Relaxed point defects in AgCuHgGeSe4 (I-4)

Each is one defect in a periodic cell, named by the atoms that it adds and removes. Nearby atoms may have rearranged, and its site needn't be the most stable one. Unless it was free, the lattice is the bulk crystal's, which may come from another functional.

Hg in place of one Ge atom (Ag6Cu6Ge5Hg7Se24, charge -2), loosely relaxed in r2SCAN:
48
Lattice="2.9606 -8.8819 -5.6624 2.9606 8.8819 -5.6624 8.8819 -2.9606 5.6624" pbc="T T T"
Hg 6.083 -3.071 -8.619
Ge 8.885 -0.045 -8.495
Hg 5.874 2.953 -8.398
Se 7.45 -1.316 -7.068
Se 4.42 -4.634 -7.049
Se 4.383 1.213 -6.97
Cu 5.925 -0.096 -5.712
Cu 5.818 -5.925 -5.613
Ag 14.787 -2.94 -5.642
Ag 8.869 -2.904 -5.549
Se 7.289 1.404 -4.52
Se 4.598 4.443 -4.524
Se 7.137 -4.422 -4.292
Se 4.645 -1.515 -4.283
Se 4.61 -7.443 -4.199
Se 13.167 -4.412 -4.201
Se 10.656 -1.494 -4.25
Hg 8.805 0.035 -2.966
Hg 8.912 -5.952 -2.907
Ge 11.798 2.97 -2.863
Ge 5.91 -2.952 -2.841
Ge 11.869 -2.975 -2.824
Hg 5.963 2.924 -2.798
Hg 3.008 0.089 -2.74
Hg 8.854 5.854 -2.689
Se 1.38 -1.646 -1.452
Se 10.424 -10.102 -1.387
Se 7.394 -7.635 -1.419
Se 4.45 -4.157 -1.364
Se 10.382 -4.218 -1.398
Se 7.378 -1.707 -1.398
Se 10.339 1.726 -1.438
Se 4.361 1.592 -1.152
Se 7.465 4.341 -1.15
Ag 5.955 -5.877 -0.072
Cu 2.898 -2.867 -0.083
Ag 11.755 0.004 -0.06
Cu 8.896 -8.863 -0.023
Ag 11.836 -5.915 -0.003
Cu 8.883 -2.95 -0.024
Ag 5.944 -0.066 0.071
Cu 8.967 2.999 0.054
Se 7.617 -4.447 1.345
Se 7.688 1.435 1.334
Se 10.135 -7.363 1.383
Se 4.202 -1.502 1.4
Se 10.128 -1.45 1.368
Ge 8.918 0.012 2.829

Hg in place of one Ge atom (Ag6Cu6Ge5Hg7Se24, charge -1, atomic moments summing to 0.8 μB), loosely relaxed in r2SCAN:
48
Lattice="2.9606 -8.8819 -5.6624 2.9606 8.8819 -5.6624 8.8819 -2.9606 5.6624" pbc="T T T"
Hg 6.064 -3.065 -8.606
Ge 8.884 -0.039 -8.482
Hg 5.872 2.961 -8.402
Se 7.451 -1.324 -7.054
Se 4.436 -4.645 -7.039
Se 4.375 1.221 -6.976
Ag 14.788 -2.943 -5.652
Cu 5.931 -0.081 -5.722
Cu 5.825 -5.941 -5.595
Ag 8.882 -2.915 -5.555
Se 7.284 1.418 -4.52
Se 4.591 4.443 -4.517
Se 7.143 -4.417 -4.29
Se 4.653 -1.509 -4.288
Se 10.655 -1.499 -4.255
Se 4.604 -7.45 -4.192
Se 13.164 -4.405 -4.208
Hg 8.8 0.021 -2.981
Hg 8.906 -5.956 -2.906
Ge 11.858 -2.978 -2.815
Ge 5.915 -2.944 -2.839
Hg 3.009 0.077 -2.754
Hg 5.96 2.923 -2.788
Hg 8.874 5.865 -2.713
Se 10.429 -10.101 -1.382
Se 7.398 -7.634 -1.407
Se 10.374 -4.224 -1.395
Se 4.453 -4.15 -1.369
Se 1.385 -1.651 -1.444
Se 7.379 -1.693 -1.394
Se 10.323 1.725 -1.443
Se 4.355 1.592 -1.161
Se 7.486 4.345 -1.164
Ag 5.953 -5.875 -0.085
Cu 2.888 -2.877 -0.073
Ag 11.743 0.017 -0.067
Cu 8.901 -8.867 -0.02
Ag 11.845 -5.914 -0.014
Cu 8.881 -2.944 -0.025
Ag 5.926 -0.072 0.071
Cu 8.969 2.995 0.056
Se 7.62 -4.449 1.344
Se 7.681 1.427 1.336
Se 10.139 -7.36 1.382
Se 4.196 -1.504 1.409
Se 10.136 -1.451 1.371
Ge 8.841 -5.914 2.8
Ge 8.923 0.009 2.834

Ge in place of one Se atom (Ag6Cu6Ge7Hg6Se23, charge -2), loosely relaxed in r2SCAN:
48
Lattice="2.9606 -8.8819 -5.6624 2.9606 8.8819 -5.6624 8.8819 -2.9606 5.6624" pbc="T T T"
Ag 5.914 0 -11.305
Hg 5.849 -3.042 -8.56
Ge 8.892 -0.029 -8.482
Hg 5.894 2.948 -8.356
Se 7.465 -1.359 -7.082
Se 4.352 -4.676 -6.985
Se 4.418 1.169 -6.98
Cu 5.959 -0.136 -5.749
Ag 3.021 3 -5.654
Cu 5.873 -5.903 -5.604
Ag 2.948 -2.889 -5.616
Ag 8.91 -2.973 -5.545
Ag 8.97 2.965 -5.524
Ge 7.093 1.592 -4.683
Se 7.136 -4.392 -4.252
Se 13.08 -4.434 -4.307
Se 4.67 -1.475 -4.262
Se 10.594 -1.477 -4.267
Se 4.684 4.46 -4.253
Se 4.65 -7.451 -4.232
Hg 8.537 0.206 -3.17
Hg 8.895 -5.957 -2.868
Ge 11.83 -2.938 -2.875
Ge 5.987 2.863 -2.938
Ge 5.89 -2.954 -2.792
Hg 2.991 0.063 -2.762
Ge 11.872 2.947 -2.772
Hg 8.827 5.83 -2.783
Se 10.389 -10.143 -1.386
Se 7.378 -7.621 -1.369
Se 10.384 -4.222 -1.417
Se 7.37 -1.742 -1.377
Se 10.419 1.666 -1.418
Se 4.53 -4.252 -1.305
Se 1.499 -1.693 -1.338
Se 4.448 1.785 -1.332
Se 7.316 4.188 -1.338
Ag 5.955 0.04 -0.086
Cu 8.92 2.94 -0.08
Cu 8.895 -8.872 0.008
Cu 3.027 -2.951 0.021
Cu 8.906 -2.952 -0.023
Se 7.679 1.43 1.344
Se 10.164 -7.37 1.411
Se 7.716 -4.446 1.423
Se 4.28 -1.414 1.375
Se 10.168 -1.437 1.364
Ge 8.886 -0.02 2.824

Ge in place of one Se atom (Ag6Cu6Ge7Hg6Se23, charge -1, atomic moments summing to 0.6 μB), loosely relaxed in r2SCAN:
48
Lattice="2.9606 -8.8819 -5.6624 2.9606 8.8819 -5.6624 8.8819 -2.9606 5.6624" pbc="T T T"
Ag 5.919 -0.013 -11.298
Hg 5.86 -3.017 -8.552
Ge 8.89 -0.028 -8.502
Hg 5.898 2.95 -8.427
Se 7.492 -1.371 -7.085
Se 4.357 -4.661 -6.996
Se 4.394 1.195 -7.029
Cu 5.921 -0.158 -5.818
Cu 5.885 -5.901 -5.646
Ag 2.987 -2.876 -5.586
Cu 11.888 -0.018 -5.622
Ag 3.01 2.944 -5.62
Cu 5.924 5.932 -5.64
Ag 8.917 -2.988 -5.527
Ge 7.089 1.52 -4.645
Se 4.66 -7.445 -4.256
Se 7.137 -4.413 -4.25
Se 13.071 -4.431 -4.3
Se 4.659 4.436 -4.261
Se 4.707 -1.452 -4.227
Se 10.597 -1.488 -4.244
Hg 8.687 0.329 -3.116
Hg 8.912 -5.928 -2.852
Ge 11.82 -2.962 -2.867
Ge 5.982 2.891 -2.921
Ge 5.943 -2.936 -2.774
Ge 11.851 2.955 -2.787
Hg 8.82 5.882 -2.756
Hg 2.964 0.088 -2.735
Se 10.402 -10.15 -1.372
Se 7.413 -7.678 -1.384
Se 10.394 -4.217 -1.375
Se 1.476 -1.685 -1.365
Se 7.427 -1.707 -1.392
Se 10.459 1.677 -1.354
Se 4.479 -4.212 -1.338
Se 4.483 1.774 -1.337
Se 7.328 4.195 -1.339
Ag 5.95 -0.004 -0.08
Cu 8.902 2.932 -0.06
Ag 5.995 -5.943 -0.042
Cu 8.863 -2.98 0.017
Se 7.645 1.431 1.347
Se 10.159 -7.347 1.397
Se 7.626 -4.487 1.422
Se 4.247 -1.43 1.359
Se 10.129 -1.449 1.381
Ge 8.873 -0.006 2.834

Ge in place of one Ag atom (Ag5Cu6Ge7Hg6Se24, charge +3), relaxed in r2SCAN:
48
Lattice="2.9606 -8.8819 -5.6624 2.9606 8.8819 -5.6624 8.8819 -2.9606 5.6624" pbc="T T T"
Ge 8.901 -0.106 -8.478
Hg 6.166 -3.116 -8.372
Hg 5.73 3.11 -8.377
Se 4.408 -4.626 -7.027
Se 7.423 -1.243 -6.982
Se 4.426 1.247 -7.03
Cu 5.822 -5.973 -5.693
Cu 11.828 -0.042 -5.655
Ag 2.968 2.943 -5.652
Ge 2.967 8.872 -5.659
Ag 8.788 -3.023 -5.597
Cu 5.899 -0.003 -5.613
Se 4.552 -7.51 -4.348
Se 7.066 -4.484 -4.266
Se 13.24 -4.349 -4.337
Se 4.636 -1.542 -4.308
Se 10.537 -1.526 -4.32
Se 7.182 1.529 -4.308
Se 4.724 4.365 -4.33
Hg 3.151 0.201 -2.973
Hg 8.865 -5.896 -2.851
Ge 11.837 -2.865 -2.859
Ge 11.714 2.962 -2.851
Hg 8.745 5.723 -2.912
Ge 5.88 -2.973 -2.825
Hg 8.809 -0.011 -2.838
Ge 5.956 2.945 -2.816
Se 7.374 -7.654 -1.414
Se 4.403 -4.178 -1.352
Se 10.461 -4.221 -1.45
Se 7.344 -1.735 -1.376
Se 10.38 1.669 -1.374
Se 10.471 -10.233 -1.292
Se 1.378 -1.576 -1.344
Se 4.517 1.735 -1.316
Se 7.342 4.189 -1.28
Cu 8.918 -2.985 -0.111
Ag 5.931 -5.911 -0.026
Ag 11.817 -5.912 0.002
Cu 2.919 -2.848 0.009
Ag 6.018 0.045 0.01
Cu 8.966 2.976 0.027
Se 10.068 -7.294 1.34
Se 7.633 -4.432 1.319
Se 10.135 -1.487 1.333
Se 4.286 -1.429 1.358
Se 7.695 1.467 1.416
Ge 8.991 0.004 2.801

Ge in place of one Ag atom (Ag5Cu6Ge7Hg6Se24, charge +1), relaxed in r2SCAN:
48
Lattice="2.9606 -8.8819 -5.6624 2.9606 8.8819 -5.6624 8.8819 -2.9606 5.6624" pbc="T T T"
Ge 8.908 -0.037 -8.474
Hg 6.057 -3.056 -8.4
Hg 5.878 2.984 -8.425
Se 4.385 -4.66 -7.026
Se 7.439 -1.234 -7.004
Se 4.405 1.242 -7.011
Cu 5.879 -5.934 -5.688
Ag 8.884 2.96 -5.658
Ag 8.849 -2.971 -5.622
Cu 5.909 0 -5.636
Cu 11.826 0.008 -5.636
Cu 5.926 5.914 -5.647
Se 4.663 -7.455 -4.27
Se 7.14 -4.431 -4.283
Se 4.66 -1.532 -4.297
Se 10.588 -1.533 -4.294
Se 7.181 1.51 -4.286
Se 4.683 4.366 -4.314
Se 13.097 -4.48 -4.181
Hg 3.028 0.079 -2.889
Ge 11.833 2.929 -2.862
Hg 8.846 5.857 -2.895
Hg 8.883 -5.923 -2.842
Ge 5.914 -2.97 -2.834
Ge 11.825 -2.948 -2.811
Hg 8.868 -0.022 -2.824
Ge 5.938 2.947 -2.83
Se 10.324 -10.049 -1.472
Se 7.363 -7.626 -1.373
Se 4.477 -4.22 -1.367
Se 10.378 -4.197 -1.368
Se 1.507 -1.738 -1.425
Se 7.336 -1.701 -1.365
Se 4.484 1.725 -1.358
Se 10.403 1.707 -1.384
Se 7.348 4.237 -1.364
Cu 8.918 3.013 -0.059
Ag 11.83 -5.897 -0.016
Cu 8.863 -2.94 -0.03
Ag 5.937 0.03 0.035
Ag 11.823 -0.013 0.001
Ge 11.791 5.899 -0.04
Se 7.654 1.5 1.326
Se 10.154 -7.375 1.356
Se 7.651 -4.481 1.354
Se 4.216 -1.445 1.351
Se 10.114 -1.449 1.365
Ge 8.891 0.054 2.774

Ge in place of one Ag atom (Ag5Cu6Ge7Hg6Se24, charge +2, atomic moments summing to 0.8 μB), relaxed in r2SCAN:
48
Lattice="2.9606 -8.8819 -5.6624 2.9606 8.8819 -5.6624 8.8819 -2.9606 5.6624" pbc="T T T"
Ge 8.903 -0.068 -8.471
Hg 6.113 -3.092 -8.372
Hg 5.79 3.057 -8.39
Se 4.395 -4.65 -7.025
Se 7.436 -1.242 -6.985
Se 4.411 1.245 -7.015
Cu 5.839 -5.978 -5.686
Cu 11.828 -0.029 -5.652
Ag 2.956 2.955 -5.655
Ag 8.819 -3.01 -5.599
Cu 5.904 -0.003 -5.627
Se 4.609 -7.475 -4.279
Se 7.093 -4.463 -4.279
Se 4.646 -1.534 -4.301
Se 10.562 -1.535 -4.304
Se 7.18 1.516 -4.298
Se 4.709 4.374 -4.324
Se 13.166 -4.424 -4.244
Hg 3.082 0.145 -2.939
Ge 11.773 2.947 -2.86
Hg 8.795 5.801 -2.905
Hg 8.869 -5.906 -2.848
Ge 5.898 -2.969 -2.831
Ge 11.833 -2.91 -2.833
Hg 8.848 -0.014 -2.835
Ge 5.948 2.947 -2.827
Se 10.388 -10.135 -1.397
Se 7.371 -7.639 -1.389
Se 4.444 -4.2 -1.361
Se 10.423 -4.216 -1.41
Se 1.456 -1.67 -1.406
Se 7.346 -1.72 -1.373
Se 10.391 1.693 -1.379
Se 4.503 1.727 -1.342
Se 7.345 4.216 -1.328
Cu 8.894 -2.974 -0.076
Ag 5.924 -5.915 -0.006
Ag 11.83 -5.907 -0.006
Cu 2.946 -2.897 0.003
Ag 5.984 0.037 0.02
Cu 8.946 3.012 -0.014
Ge 11.829 5.903 -0.017
Se 10.107 -7.335 1.344
Se 7.639 -4.456 1.336
Se 10.117 -1.465 1.341
Se 4.252 -1.427 1.356
Se 7.675 1.491 1.37
Ge 8.934 0.031 2.785

Ge in place of one Cu atom (Ag6Cu5Ge7Hg6Se24, charge +3), loosely relaxed in r2SCAN:
48
Lattice="2.9606 -8.8819 -5.6624 2.9606 8.8819 -5.6624 8.8819 -2.9606 5.6624" pbc="T T T"
Hg 5.697 -3.17 -8.612
Se 4.446 1.282 -7.085
Se 4.355 -4.728 -6.976
Se 7.401 -1.308 -7.029
Cu 5.925 -5.955 -5.662
Ge 5.915 0.008 -5.655
Ag 8.919 -2.987 -5.57
Ag 2.988 2.987 -5.628
Se 13.142 -4.422 -4.351
Se 4.643 -7.466 -4.312
Se 7.182 -4.439 -4.295
Se 10.706 -1.564 -4.302
Se 4.611 -1.471 -4.263
Se 7.222 1.503 -4.265
Se 4.67 4.437 -4.301
Hg 3.183 -5.713 -3.001
Hg 8.914 -5.967 -2.856
Ge 5.944 -8.795 -2.807
Ge 11.835 -3.103 -2.848
Ge 6.039 -2.957 -2.836
Ge 5.827 2.977 -2.804
Hg 8.919 5.885 -2.806
Hg 9.117 -0.199 -2.667
Hg 2.732 0.224 -2.684
Se 10.386 -10.14 -1.39
Se 10.346 -4.207 -1.367
Se 4.511 -4.087 -1.371
Se 1.46 -1.733 -1.411
Se 10.416 1.72 -1.389
Se 7.344 4.188 -1.392
Se 7.38 -7.609 -1.329
Se 7.337 -1.624 -1.341
Se 4.491 1.663 -1.319
Ag 5.895 -5.893 -0.088
Cu 8.91 -8.876 -0.023
Ag 11.812 -5.889 -0.041
Cu 2.954 -2.92 0.001
Cu 8.813 -2.944 -0.02
Cu 8.886 2.971 -0.036
Ag 5.862 -0.05 0.18
Se 7.603 -4.493 1.334
Se 10.083 -1.406 1.306
Se 7.637 1.456 1.342
Se 10.148 -7.379 1.353
Se 4.136 -1.474 1.479
Ge 8.879 -5.918 2.779
Ge 8.84 0 2.812
Ag 8.906 -2.97 5.56

Ge in place of one Cu atom (Ag6Cu5Ge7Hg6Se24, charge +2, atomic moments summing to 0.7 μB), relaxed in r2SCAN:
48
Lattice="2.9606 -8.8819 -5.6624 2.9606 8.8819 -5.6624 8.8819 -2.9606 5.6624" pbc="T T T"
Hg 5.743 -3.136 -8.619
Se 7.451 -1.353 -7.152
Se 4.367 1.357 -7.205
Se 4.369 -4.707 -6.989
Cu 5.925 -5.938 -5.666
Ge 5.897 0.006 -5.671
Ag 8.846 -2.96 -5.581
Ag 2.992 2.954 -5.634
Se 4.662 -7.467 -4.326
Se 7.166 -4.436 -4.273
Se 13.12 -4.399 -4.345
Se 10.623 -1.529 -4.342
Se 4.68 4.409 -4.302
Se 4.576 -1.558 -4.158
Se 7.265 1.546 -4.163
Hg 3.13 -5.747 -2.998
Ge 5.962 -8.845 -2.861
Ge 11.802 -3.034 -2.893
Hg 8.904 -5.956 -2.846
Ge 5.99 -2.997 -2.78
Ge 5.873 2.998 -2.778
Hg 8.911 5.865 -2.812
Hg 9.058 -0.145 -2.682
Hg 2.795 0.16 -2.7
Se 10.377 -10.134 -1.393
Se 7.363 -7.622 -1.361
Se 10.372 -4.199 -1.386
Se 1.446 -1.728 -1.376
Se 10.424 1.72 -1.364
Se 4.49 -4.174 -1.326
Se 7.35 -1.669 -1.325
Se 4.496 1.691 -1.322
Se 7.341 4.228 -1.342
Cu 8.892 -8.867 -0.033
Ag 5.917 -5.928 -0.033
Ag 11.831 -5.878 -0.042
Cu 2.953 -2.935 0.004
Cu 8.861 -2.949 -0.01
Cu 8.888 2.976 -0.029
Ag 5.904 -0.014 0.122
Se 10.134 -7.362 1.337
Se 7.632 -4.488 1.349
Se 10.109 -1.416 1.342
Se 4.203 -1.477 1.409
Se 7.65 1.461 1.355
Ge 8.885 -5.924 2.801
Ge 8.853 0 2.824
Ag 8.887 -2.949 5.583

Ge in place of one Hg atom (Ag6Cu6Ge7Hg5Se24, charge +2), relaxed in r2SCAN:
48
Lattice="2.9606 -8.8819 -5.6624 2.9606 8.8819 -5.6624 8.8819 -2.9606 5.6624" pbc="T T T"
Hg 5.926 -2.98 -8.492
Ge 8.894 -0.018 -8.424
Se 4.528 1.388 -7.103
Se 4.391 -4.668 -7.048
Se 7.425 -1.249 -7.009
Ag 2.975 -8.807 -5.651
Cu 5.891 -5.914 -5.654
Ag 8.884 -2.965 -5.65
Cu 5.922 0.056 -5.681
Cu 5.882 5.895 -5.681
Ag 8.807 2.969 -5.648
Se 7.194 -4.437 -4.289
Se 13.131 -4.392 -4.308
Se 4.646 -1.505 -4.339
Se 10.595 -1.498 -4.295
Se 4.657 4.388 -4.277
Se 4.589 -7.325 -4.2
Se 7.158 1.506 -4.23
Ge 5.917 -2.968 -2.92
Ge 11.871 -2.948 -2.89
Ge 2.986 -5.931 -2.836
Hg 8.956 -5.916 -2.804
Hg 2.966 0.03 -2.836
Hg 8.865 -0.035 -2.821
Ge 11.847 2.942 -2.777
Ge 5.895 2.964 -2.799
Se 10.402 -10.154 -1.458
Se 4.345 -4.306 -1.463
Se 7.293 -1.776 -1.363
Se 1.443 -1.682 -1.362
Se 10.387 1.701 -1.355
Se 7.367 4.236 -1.376
Se 7.381 -7.597 -1.338
Se 10.465 -4.152 -1.347
Se 4.459 1.697 -1.335
Cu 8.935 -8.902 -0.039
Ag 11.813 -5.953 0.028
Cu 8.855 -2.976 -0.016
Ag 5.935 -0.012 0.023
Ag 11.85 -0.014 -0.021
Cu 8.882 2.992 -0.019
Se 7.68 -4.561 1.331
Se 10.136 -1.463 1.329
Se 4.155 -1.414 1.346
Se 7.643 1.46 1.338
Se 10.255 -7.525 1.461
Hg 5.911 -2.992 2.79
Ge 8.904 0.007 2.779

Hg in place of one Ag atom (Ag11Cu12Ge12Hg13Se48, charge +1), relaxed in r2SCAN:
96
Lattice="-8.8819 -8.8819 -5.6624 8.8819 -8.8819 -5.6624 5.9213 -5.9213 11.3248" pbc="T T T"
Se 1.724 -16.275 -9.905
Hg -0.062 -14.736 -8.434
Se 1.512 -19.014 -7.026
Se -4.409 -13.087 -7.038
Se 1.524 -13.089 -7.019
Ag 2.969 -14.797 -5.653
Cu -5.918 -11.84 -5.654
Cu -0.007 -11.839 -5.657
Cu 5.931 -11.848 -5.671
Ag -2.95 -8.88 -5.657
Ag 2.944 -8.882 -5.662
Se 4.676 -19.292 -4.29
Se 1.256 -16.24 -4.296
Se -1.246 -13.368 -4.295
Se 4.681 -13.352 -4.289
Se -4.659 -10.327 -4.295
Se 1.246 -10.322 -4.291
Se -1.24 -7.438 -4.291
Se 4.66 -7.44 -4.299
Se 7.169 -10.365 -4.244
Hg 2.961 -17.758 -2.834
Ge 0.008 -14.802 -2.832
Ge 5.928 -14.805 -2.838
Hg -2.941 -11.859 -2.824
Hg 8.952 -11.923 -2.776
Hg 2.95 -11.847 -2.839
Ge -5.901 -8.919 -2.816
Ge 0.004 -8.882 -2.828
Ge 5.909 -8.846 -2.82
Hg -2.96 -5.943 -2.849
Hg 2.949 -5.922 -2.82
Se 4.43 -21.956 -1.421
Se -1.428 -16.059 -1.379
Se 4.488 -16.051 -1.381
Se 1.447 -13.559 -1.37
Se 7.354 -13.556 -1.361
Se -1.44 -10.13 -1.375
Se 4.493 -10.132 -1.386
Se -4.489 -7.639 -1.368
Se 1.449 -7.641 -1.369
Se 7.366 -7.629 -1.358
Se -1.44 -4.217 -1.372
Hg 5.92 -23.674 0
Ag 5.922 -17.753 -0.004
Cu -2.946 -14.812 -0.015
Cu 2.975 -14.808 -0.006
Cu 8.884 -14.805 -0.001
Ag 0.007 -11.84 -0.016
Ag 5.916 -11.839 0.001
Cu -2.957 -8.886 -0.001
Cu 2.975 -8.892 -0.004
Cu 8.881 -8.881 0.011
Ag -0.004 -5.934 -0.009
Ag 5.912 -5.91 0.002
Se 4.202 -19.187 1.358
Se 1.716 -16.331 1.351
Se 7.635 -16.323 1.371
Se -1.706 -13.289 1.355
Se 4.212 -13.283 1.367
Se 10.131 -13.278 1.362
Se 1.717 -10.407 1.361
Se 7.636 -10.41 1.368
Se -1.709 -7.365 1.365
Se 4.219 -7.369 1.366
Se 1.722 -4.502 1.354
Ge 2.959 -17.755 2.838
Ge 8.875 -17.769 2.829
Hg 11.777 -14.873 2.771
Hg 5.921 -14.803 2.826
Hg 0.079 -14.739 2.765
Ge -2.924 -11.828 2.816
Ge 2.978 -11.831 2.827
Ge 8.884 -11.844 2.835
Hg 0.021 -8.876 2.811
Hg 5.933 -8.885 2.825
Ge 2.979 -5.932 2.832
Se 4.402 -16.513 4.292
Se 10.307 -16.526 4.307
Se 1.543 -13.084 4.299
Se 7.444 -13.09 4.289
Se -1.514 -10.586 4.293
Se 4.411 -10.588 4.292
Se 10.33 -10.594 4.287
Se 1.523 -7.166 4.286
Se 4.405 -4.673 4.292
Cu 0.009 -11.836 5.646
Ag 2.948 -8.889 5.65
Cu 5.93 -11.843 5.662
Cu 11.825 -11.836 5.675
Ag 8.88 -8.889 5.655
Ag 2.965 -2.966 5.661
Se 1.25 -10.332 7.037
Se 7.168 -10.313 7.034
Se 4.67 -7.438 7.016
Ge 5.892 -8.893 8.481
Se 7.408 -7.635 9.906

Hg in place of one Cu atom (Ag12Cu11Ge12Hg13Se48, charge +1), relaxed in r2SCAN:
96
Lattice="-8.8819 -8.8819 -5.6624 8.8819 -8.8819 -5.6624 5.9213 -5.9213 11.3248" pbc="T T T"
Se 1.729 -16.343 -9.982
Hg 0.101 -14.707 -8.607
Se 1.631 -19.184 -7.19
Se -4.404 -13.099 -7.047
Se 1.536 -13.083 -7.03
Hg -0.006 -17.751 -5.662
Ag 3.026 -14.769 -5.719
Cu 5.94 -11.854 -5.672
Cu -5.904 -11.847 -5.671
Cu 0.012 -11.848 -5.661
Ag 2.95 -8.919 -5.662
Ag -3.011 -14.746 -5.56
Se 4.702 -19.293 -4.292
Se -1.231 -13.357 -4.278
Se 4.689 -13.348 -4.277
Se -4.636 -10.324 -4.33
Se 1.252 -10.34 -4.279
Se 7.168 -10.301 -4.319
Se -1.247 -7.452 -4.283
Se 4.643 -7.447 -4.326
Se 1.428 -16.136 -4.122
Hg 8.791 -11.952 -2.953
Ge -5.863 -8.879 -2.875
Ge 5.871 -8.888 -2.874
Ge -0.003 -14.756 -2.773
Ge 5.919 -14.817 -2.83
Hg 2.958 -11.855 -2.832
Hg -2.966 -11.846 -2.814
Ge 0.004 -8.893 -2.826
Hg -2.948 -5.919 -2.844
Hg 2.954 -5.929 -2.832
Hg 3.083 -17.868 -2.708
Se 7.239 -7.446 -1.523
Se 4.482 -21.972 -1.369
Se 7.36 -13.572 -1.363
Se -1.433 -10.145 -1.371
Se 4.471 -10.11 -1.37
Se -4.467 -7.65 -1.373
Se 1.436 -7.635 -1.373
Se -1.431 -4.218 -1.376
Se -1.426 -16.041 -1.332
Se 4.495 -16.036 -1.331
Se 1.439 -13.525 -1.321
Ag 5.862 -11.88 -0.072
Ag 5.944 -17.768 0.006
Cu 2.953 -14.799 0.018
Cu 8.881 -14.81 0.009
Ag -0.008 -11.825 0.036
Cu -2.939 -8.89 -0.006
Cu 2.941 -8.877 0.006
Ag -0.012 -5.936 -0.007
Ag 11.862 -11.886 0.089
Se 4.203 -19.195 1.344
Se 1.726 -4.5 1.337
Se 1.716 -16.328 1.38
Se 7.637 -16.327 1.383
Se -1.706 -13.292 1.378
Se 4.209 -13.291 1.389
Se 10.126 -13.304 1.394
Se 1.716 -10.397 1.386
Se -1.71 -7.37 1.375
Se 4.188 -7.366 1.384
Se 7.464 -10.519 1.533
Ge 2.968 -17.769 2.835
Ge 8.903 -17.759 2.832
Hg 0.006 -14.814 2.835
Hg 5.921 -14.818 2.836
Hg 11.869 -14.825 2.848
Ge -2.94 -11.858 2.843
Ge 2.959 -11.844 2.841
Hg 0.005 -8.886 2.836
Ge 2.949 -5.915 2.848
Ge 8.892 -11.9 2.887
Hg 5.824 -8.804 2.961
Se 4.411 -16.533 4.295
Se 10.335 -16.523 4.299
Se 1.525 -13.101 4.288
Se 7.431 -13.118 4.33
Se -1.511 -10.598 4.296
Se 4.379 -10.61 4.335
Se 10.303 -10.597 4.325
Se 1.516 -7.168 4.301
Se 4.403 -4.673 4.297
Ag -2.95 -14.806 5.635
Ag 2.986 -14.795 5.641
Cu 0.016 -11.85 5.653
Cu 5.917 -11.85 5.678
Cu 11.845 -11.851 5.66
Ag 2.947 -8.874 5.681
Ag 8.875 -8.882 5.699
Cu 5.909 -5.917 5.675
Se 1.249 -10.333 7.037
Se 7.165 -10.329 7.037
Se 4.674 -7.449 7.035
Ge 5.929 -8.884 8.498
Se 7.37 -7.642 9.957

Ag in place of one Hg atom (Ag13Cu12Ge12Hg11Se48, charge -1), relaxed in r2SCAN:
96
Lattice="-8.8819 -8.8819 -5.6624 8.8819 -8.8819 -5.6624 5.9213 -5.9213 11.3248" pbc="T T T"
Ag 0.008 -17.737 -11.283
Se 1.705 -16.303 -9.924
Ag -0.001 -14.818 -8.504
Se 1.498 -13.108 -7.082
Se 1.527 -19 -7.043
Se -4.398 -13.082 -7.041
Ag 2.951 -20.713 -5.675
Ag -2.939 -14.816 -5.707
Ag 2.935 -14.785 -5.707
Cu 0.025 -11.864 -5.685
Cu -5.919 -11.843 -5.667
Cu 5.909 -11.841 -5.654
Ag 2.951 -8.889 -5.65
Se 4.667 -19.285 -4.288
Se 1.251 -16.242 -4.298
Se -1.244 -13.365 -4.301
Se 4.661 -13.377 -4.301
Se -4.659 -10.333 -4.296
Se 1.234 -10.327 -4.292
Se 7.161 -10.32 -4.288
Se 4.671 -7.46 -4.288
Se -1.255 -7.441 -4.288
Hg -2.957 -11.852 -2.855
Ge -5.926 -8.864 -2.866
Hg 2.954 -17.756 -2.833
Ge 0.001 -14.803 -2.836
Ge 5.918 -14.797 -2.828
Hg 2.962 -11.839 -2.841
Hg 8.884 -11.82 -2.836
Ge 0.003 -8.88 -2.829
Ge 5.939 -8.873 -2.796
Hg -2.98 -5.923 -2.831
Hg 2.989 -5.925 -2.834
Se 4.475 -21.967 -1.362
Se 4.493 -16.058 -1.366
Se -1.448 -16.048 -1.377
Se 1.44 -13.554 -1.376
Se 7.367 -13.55 -1.375
Se -1.442 -10.129 -1.373
Se 4.466 -10.145 -1.378
Se -4.484 -7.641 -1.372
Se 1.442 -7.627 -1.371
Se 7.383 -7.624 -1.406
Se -1.448 -4.204 -1.372
Cu 2.966 -14.806 -0.004
Cu 8.882 -14.801 0.005
Ag -0.003 -11.84 -0.003
Ag 5.92 -11.841 -0.007
Cu -2.966 -8.883 0.004
Cu 2.962 -8.882 0.001
Cu 8.868 -8.87 -0.012
Ag -0.009 -5.92 -0.002
Ag 5.896 -17.784 0.05
Se 4.21 -19.234 1.405
Se 1.697 -16.308 1.372
Se 7.641 -16.326 1.374
Se -1.713 -13.28 1.377
Se 4.215 -13.285 1.371
Se 10.133 -13.276 1.37
Se 1.711 -10.401 1.375
Se 7.633 -10.399 1.362
Se -1.715 -7.359 1.373
Se 4.215 -7.349 1.358
Se 1.708 -4.48 1.37
Ge 2.973 -17.779 2.798
Hg 0.005 -14.81 2.839
Hg 5.925 -14.829 2.834
Ge -2.965 -11.841 2.841
Ge 2.962 -11.847 2.833
Ge 8.874 -11.839 2.831
Hg -0.01 -8.889 2.837
Hg 5.921 -8.883 2.814
Ge 2.961 -5.922 2.827
Ge 8.869 -17.773 2.865
Hg 11.841 -14.802 2.851
Se 4.395 -16.526 4.291
Se 10.327 -16.502 4.295
Se 1.51 -13.069 4.298
Se 7.438 -13.095 4.292
Se -1.531 -10.585 4.299
Se 4.401 -10.588 4.288
Se 10.316 -10.597 4.29
Se 1.518 -7.167 4.288
Se 4.394 -4.673 4.291
Ag 2.954 -14.799 5.646
Cu -0.02 -11.837 5.68
Cu 5.917 -11.842 5.665
Cu 11.83 -11.834 5.677
Ag 2.954 -8.879 5.668
Ag 8.878 -8.879 5.658
Cu 5.915 -5.918 5.668
Se 1.246 -10.31 7.037
Se 7.173 -10.325 7.037
Se 4.674 -7.442 7.04
Ge 5.927 -8.882 8.501
Se 7.346 -7.625 9.968
